Relaxed surfaces of TaCr2 (Fd-3m)

Miller indices refer to the conventional cell with roughly a = 6.9 Å. A slab's termination, or an adsorbate's site, needn't be the most stable one. Unless it was free, the lattice is the bulk crystal's, which may come from another functional.

A (111) slab (16 Cr and 8 Ta atoms), relaxed in r2SCAN+rVV10 with the first 8 atoms held:
24
Lattice="4.8623 0 0 -2.4312 4.2109 0 0 0 29.2916" pbc="T T F"
Cr 3.647 0.702 11.916
Ta 1.216 2.105 12.413
Cr 0 0 13.901
Cr 2.431 0 13.901
Cr -1.216 2.105 13.901
Ta 1.216 2.105 15.39
Cr -1.216 3.509 15.886
Ta 3.647 0.702 16.383
Ta 3.647 0.702 7.627
Cr 1.216 2.105 8.025
Ta -1.216 3.509 8.477
Cr -0.002 1.403 9.956
Cr 2.433 1.403 9.956
Cr 1.216 3.511 9.956
Ta -1.216 3.509 11.415
Cr 1.216 0.696 17.881
Cr -0.005 2.81 17.881
Cr 2.436 2.81 17.881
Ta 3.647 0.702 19.357
Cr 1.216 2.105 19.874
Ta -1.216 3.509 20.42
Cr -0.046 1.377 21.762
Cr 2.477 1.377 21.762
Cr 1.216 3.562 21.762

A (100) slab (20 Cr and 10 Ta atoms), relaxed in r2SCAN+rVV10 with the first 15 atoms held:
30
Lattice="4.8623 0 0 0 4.8623 0 0 0 31.2314" pbc="T T F"
Cr 1.216 1.216 11.748
Cr 1.216 3.647 11.748
Ta 3.647 0 12.607
Cr 0 2.431 13.467
Cr 2.431 2.431 13.467
Ta 1.216 0 14.326
Cr 3.647 1.216 15.186
Cr 3.647 3.647 15.186
Ta 1.216 2.431 16.045
Cr 0 0 16.905
Cr 2.431 0 16.905
Ta 3.647 2.431 17.765
Cr 1.216 1.216 18.624
Cr 1.216 3.647 18.624
Ta 3.647 0 19.484
Ta 1.216 0 7.686
Cr 3.647 1.255 8.345
Cr 3.647 3.607 8.345
Ta 1.216 2.431 9.175
Cr 2.437 0 10.044
Cr 4.857 0 10.044
Ta 3.647 2.431 10.894
Cr 0.007 2.431 20.356
Cr 2.424 2.431 20.356
Ta 1.216 0 21.171
Cr 3.647 1.268 22.142
Cr 3.647 3.594 22.142
Ta 1.216 2.431 22.887
Cr 0.297 0 23.712
Cr 2.135 0 23.712

A (110) slab (20 Cr and 10 Ta atoms), relaxed in r2SCAN+rVV10 with the first 12 atoms held:
30
Lattice="4.8623 0 0 0 6.8764 0 0 0 25.8403" pbc="T T F"
Cr 0 0 11.097
Cr 2.431 0 11.097
Ta 1.216 2.579 11.097
Ta 3.647 4.298 11.097
Cr 3.647 1.719 12.312
Cr 1.216 5.157 12.312
Ta 1.216 0.86 13.528
Cr 0 3.438 13.528
Cr 2.431 3.438 13.528
Ta 3.647 6.017 13.528
Cr 3.647 1.719 14.744
Cr 1.216 5.157 14.744
Cr 3.647 1.691 7.684
Cr 1.216 5.186 7.684
Cr 0 3.438 8.597
Cr 2.431 3.438 8.597
Ta 1.216 0.881 8.721
Ta 3.647 5.995 8.721
Cr 3.647 1.724 9.839
Cr 1.216 5.152 9.839
Cr 0 0 15.954
Cr 2.431 0 15.954
Ta 1.216 2.584 15.96
Ta 3.647 4.292 15.96
Cr 3.647 1.756 17.278
Cr 1.216 5.12 17.278
Ta 1.216 0.85 18.266
Cr 0 3.438 18.32
Cr 2.431 3.438 18.32
Ta 3.647 6.026 18.266

A (311) slab (20 Cr and 10 Ta atoms), relaxed in r2SCAN+rVV10 with the first 11 atoms held:
30
Lattice="4.8623 0 0 -2.4312 8.0633 0 0 0 24.4891" pbc="T T F"
Cr -1.216 7.697 10.819
Ta 3.647 3.299 11.597
Cr 1.216 1.833 11.856
Cr 0 5.864 11.856
Cr 2.431 5.864 11.856
Ta 3.647 0.367 12.115
Cr 1.216 4.032 12.892
Ta -1.216 7.697 13.67
Cr 0 2.199 13.929
Cr 2.431 2.199 13.929
Cr 1.216 6.231 13.929
Ta 1.216 2.579 7.573
Cr 3.647 1.188 7.836
Cr 0.252 5.168 7.766
Cr 2.18 5.168 7.766
Ta -1.216 7.824 8.097
Cr 3.647 3.317 8.661
Ta 1.216 6.995 9.529
Cr -1.216 5.489 9.703
Cr -0.002 1.497 9.816
Cr 2.433 1.497 9.816
Ta 1.216 4.03 10.078
Ta -1.216 4.766 14.149
Cr 3.647 0.391 15.095
Ta 1.216 4.02 15.705
Cr -0.01 6.588 15.952
Cr 2.442 6.588 15.952
Cr 3.647 2.692 16.051
Ta 1.216 1.123 16.174
Cr -1.216 4.617 16.825

A (331) slab (56 Cr and 28 Ta atoms), relaxed in r2SCAN+rVV10:
84
Lattice="4.8623 0 0 0 21.1945 0 0 0 25.9429" pbc="T T F"
Cr 3.647 2.599 7.73
Ta 3.647 6.816 7.814
Ta 1.216 17.443 7.844
Cr 0.051 4.531 8.258
Cr 2.381 4.531 8.258
Cr 2.463 15.048 8.328
Cr 4.83 15.048 8.328
Cr 3.647 9.724 8.423
Cr 1.216 20.384 8.461
Ta 1.216 2.046 8.908
Ta 3.647 12.551 8.94
Cr 1.216 6.333 8.993
Cr 3.647 16.93 8.974
Ta 3.647 0.311 9.291
Ta 1.216 10.88 9.296
Cr 0.03 8.341 9.743
Cr 2.401 8.341 9.743
Cr 1.216 13.688 9.708
Cr 2.466 18.931 9.748
Cr 4.828 18.931 9.748
Cr 3.647 3.074 9.805
Ta 3.647 5.864 10.443
Ta 1.216 16.441 10.431
Cr 3.647 10.321 10.573
Cr 1.216 20.931 10.557
Ta 1.216 4.203 10.841
Ta 3.647 14.772 10.817
Cr 0 1.689 11.436
Cr 2.431 1.689 11.436
Cr 1.216 6.992 11.396
Cr 0.005 12.283 11.404
Cr 2.426 12.283 11.404
Cr 3.647 17.571 11.382
Ta 1.216 9.769 11.968
Ta 3.647 20.36 11.952
Cr 3.647 3.627 12.207
Cr 1.216 14.21 12.214
Ta 1.216 18.69 12.341
Ta 3.647 8.105 12.361
Cr 1.216 0.279 12.971
Cr 2.434 5.583 12.987
Cr 4.859 5.583 12.987
Cr 3.647 10.876 12.971
Cr 2.434 16.169 12.955
Cr 4.859 16.169 12.955
Ta 1.216 3.062 13.602
Ta 3.647 13.647 13.582
Cr 1.216 7.542 13.729
Cr 3.647 18.126 13.736
Ta 3.647 1.392 13.991
Ta 1.216 11.983 13.974
Cr 0.005 9.469 14.539
Cr 2.426 9.469 14.539
Cr 1.216 14.76 14.547
Cr 0 20.064 14.507
Cr 2.431 20.064 14.507
Cr 3.647 4.181 14.561
Ta 3.647 6.981 15.126
Ta 1.216 17.549 15.102
Cr 1.216 0.821 15.386
Cr 3.647 11.431 15.37
Ta 1.216 5.312 15.512
Ta 3.647 15.888 15.499
Cr 3.647 18.678 16.138
Cr 2.466 2.821 16.195
Cr 4.828 2.821 16.195
Cr 1.216 8.064 16.235
Cr 0.03 13.411 16.2
Cr 2.401 13.411 16.2
Ta 1.216 10.872 16.647
Ta 3.647 0.247 16.651
Cr 1.216 15.419 16.95
Cr 3.647 4.822 16.969
Ta 3.647 9.201 17.003
Ta 1.216 19.706 17.034
Cr 1.216 1.368 17.482
Cr 3.647 12.028 17.52
Cr 2.463 6.705 17.615
Cr 4.83 6.705 17.615
Cr 0.051 17.221 17.685
Cr 2.381 17.221 17.685
Ta 1.216 4.309 18.099
Ta 3.647 14.936 18.129
Cr 3.647 19.153 18.213

A (211) slab (64 Cr and 32 Ta atoms), relaxed in r2SCAN+rVV10:
96
Lattice="4.8623 0 0 0 23.8205 0 0 0 26.1291" pbc="T T F"
Cr 2.461 2.098 7.673
Cr 4.833 2.098 7.673
Cr 1.216 23.615 8.165
Ta 1.216 4.535 8.338
Ta 1.216 7.508 8.3
Cr 1.216 12.057 8.324
Cr 3.647 17.885 8.307
Ta 1.216 19.328 8.26
Cr 3.647 6.017 8.359
Ta 1.216 16.403 8.354
Cr 0.025 21.836 8.808
Cr 2.406 21.836 8.808
Cr 0.03 9.973 8.897
Cr 2.401 9.973 8.897
Ta 3.647 0.429 9.432
Cr 1.216 13.767 9.438
Cr 3.647 19.882 9.443
Cr 1.216 1.958 9.452
Cr 3.647 8.042 9.515
Ta 3.647 3.498 9.577
Ta 3.647 12.382 9.553
Ta 3.647 15.359 9.609
Cr 2.44 5.995 10.298
Cr 4.853 5.995 10.298
Cr 2.438 17.848 10.286
Cr 4.856 17.848 10.286
Ta 1.216 20.324 10.943
Cr 3.647 21.801 10.936
Ta 1.216 23.305 10.913
Cr 1.216 3.955 11.014
Ta 1.216 8.451 11.003
Cr 3.647 9.94 11.019
Ta 1.216 11.418 10.988
Cr 1.216 15.816 10.966
Cr 2.437 1.964 11.629
Cr 4.857 1.964 11.629
Cr 2.434 13.884 11.662
Cr 4.859 13.884 11.662
Cr 3.647 0.002 12.295
Cr 1.216 17.857 12.341
Ta 3.647 19.335 12.339
Ta 3.647 4.467 12.368
Cr 1.216 5.977 12.37
Ta 3.647 7.453 12.393
Cr 3.647 11.923 12.36
Ta 3.647 16.363 12.369
Cr 2.433 21.829 13.027
Cr 4.86 21.829 13.027
Cr 0.002 9.932 13.102
Cr 2.429 9.932 13.102
Ta 1.216 0.487 13.736
Cr 3.647 1.963 13.759
Ta 1.216 3.473 13.761
Cr 1.216 7.938 13.834
Ta 1.216 12.426 13.79
Cr 3.647 13.904 13.788
Ta 1.216 15.398 13.76
Cr 1.216 19.838 13.77
Cr 0.005 5.976 14.5
Cr 2.426 5.976 14.5
Cr 0.003 17.876 14.467
Cr 2.428 17.876 14.467
Cr 3.647 3.985 15.115
Ta 3.647 20.343 15.141
Cr 1.216 21.82 15.11
Ta 3.647 23.309 15.126
Ta 3.647 8.455 15.216
Cr 1.216 9.959 15.193
Ta 3.647 11.437 15.186
Cr 3.647 15.945 15.163
Cr 0.009 1.945 15.831
Cr 2.422 1.945 15.831
Cr 0.007 13.912 15.843
Cr 2.425 13.912 15.843
Ta 1.216 16.402 16.52
Ta 1.216 4.442 16.552
Ta 1.216 19.379 16.576
Cr 1.216 23.719 16.614
Cr 3.647 5.982 16.678
Ta 1.216 7.511 16.697
Cr 1.216 11.878 16.686
Cr 3.647 17.994 16.691
Cr 2.461 21.788 17.232
Cr 4.833 21.788 17.232
Cr 2.456 9.925 17.321
Cr 4.837 9.925 17.321
Ta 3.647 0.432 17.829
Cr 1.216 1.924 17.77
Ta 3.647 3.405 17.791
Cr 1.216 13.876 17.822
Ta 3.647 15.358 17.775
Cr 3.647 19.703 17.805
Ta 3.647 12.433 17.869
Cr 3.647 8.146 17.964
Cr 0.029 5.842 18.456
Cr 2.402 5.842 18.456

A (210) slab (56 Cr and 28 Ta atoms), relaxed in r2SCAN+rVV10:
84
Lattice="8.4218 0 0 -2.8073 12.5545 0 0 0 25.6633" pbc="T T F"
Cr -2.046 11.944 7.584
Cr 2.169 12.2 7.696
Ta 1.29 3.9 8.035
Ta 4.208 10.386 7.988
Cr -1.471 10.261 8.157
Cr 7.128 0.65 8.253
Cr 4.118 3.703 8.444
Cr 1.405 6.788 8.448
Ta 7.028 3.417 8.732
Ta 1.426 9.727 8.747
Cr 4.914 1.545 8.946
Cr 0.642 1.518 8.96
Cr 3.45 7.823 8.973
Cr -0.788 7.928 9.014
Ta 0.018 12.256 9.349
Ta 5.591 5.971 9.439
Cr 0.019 5.719 9.631
Cr 5.541 8.761 9.634
Cr 2.726 2.455 9.72
Cr 2.821 11.932 9.741
Ta 2.786 5.321 10.128
Ta 5.623 11.633 10.194
Cr 4.906 3.445 10.458
Cr -0.726 9.709 10.481
Cr 0.665 3.46 10.588
Cr 3.508 9.732 10.572
Ta 7.017 1.567 10.942
Ta 1.382 7.851 10.915
Cr 1.398 1.249 11.31
Cr 7.028 4.417 11.309
Cr 4.177 7.532 11.286
Cr 1.405 10.681 11.34
Ta -1.424 7.225 11.648
Ta 4.218 0.934 11.656
Cr -0.682 11.605 12.048
Cr 0.681 5.347 12.061
Cr 4.924 5.324 12.05
Cr 3.513 11.624 12.078
Ta 2.81 3.446 12.426
Ta 5.621 9.729 12.429
Cr 5.615 3.139 12.832
Cr 2.794 6.268 12.798
Cr 0 9.416 12.832
Cr 0.013 0.009 12.865
Ta -0.003 2.832 13.237
Ta 2.801 9.103 13.234
Cr 2.126 0.93 13.602
Cr 6.306 0.953 13.613
Cr 0.682 7.227 13.615
Cr 4.909 7.208 13.586
Ta 7.011 5.343 14.008
Ta 1.424 11.607 14.015
Cr -1.405 8.151 14.323
Cr 4.201 1.861 14.355
Cr 1.409 5.028 14.353
Cr 4.245 11.3 14.377
Ta 4.212 4.711 14.722
Ta -1.382 10.981 14.748
Cr 2.142 2.818 15.075
Cr 4.914 9.1 15.091
Cr 6.324 2.832 15.205
Cr 0.726 9.122 15.182
Ta 0.021 0.956 15.535
Ta 2.798 7.199 15.469
Cr 0.081 3.822 15.943
Cr 5.6 6.899 15.922
Cr 2.789 0.559 16.033
Cr 2.881 10.071 16.029
Ta 5.638 0.307 16.224
Ta -0.018 6.575 16.314
Cr 0.788 10.904 16.65
Cr 6.315 4.732 16.717
Cr 2.165 4.759 16.704
Cr 4.971 11.009 16.69
Ta 4.202 2.86 16.931
Ta -1.426 9.105 16.916
Cr 7.111 2.574 17.219
Cr -1.405 12.043 17.215
Cr 4.102 5.628 17.41
Cr 1.471 8.571 17.506
Ta 1.517 2.377 17.629
Ta 4.214 8.446 17.675
Cr 6.252 6.631 17.967
Cr 2.046 6.888 18.079
